Relaxed surfaces of Ti2AlTc (Pmma)

Miller indices refer to the conventional cell with roughly a = 4.4 Å, b = 3.2 Å, c = 8.7 Å. A slab's termination, or an adsorbate's site, needn't be the most stable one. Unless it was free, the lattice is the bulk crystal's, which may come from another functional.

A (001) slab (4 Al, 4 Tc and 8 Ti atoms), relaxed in r2SCAN:
16
Lattice="3.1971 0 0 0 4.4002 0 0 0 29.954" pbc="T T F"
Ti 1.599 1.1 7.431
Al 0 3.3 7.398
Tc 0 1.1 9.421
Ti 1.599 3.3 9.659
Ti 1.599 1.1 11.584
Tc 0 3.3 11.795
Al 0 1.1 13.78
Ti 1.599 3.3 13.855
Ti 1.599 1.1 16.099
Al 0 3.3 16.174
Tc 0 1.1 18.159
Ti 1.599 3.3 18.37
Ti 1.599 1.1 20.295
Tc 0 3.3 20.533
Ti 1.599 3.3 22.523
Al 0 1.1 22.556
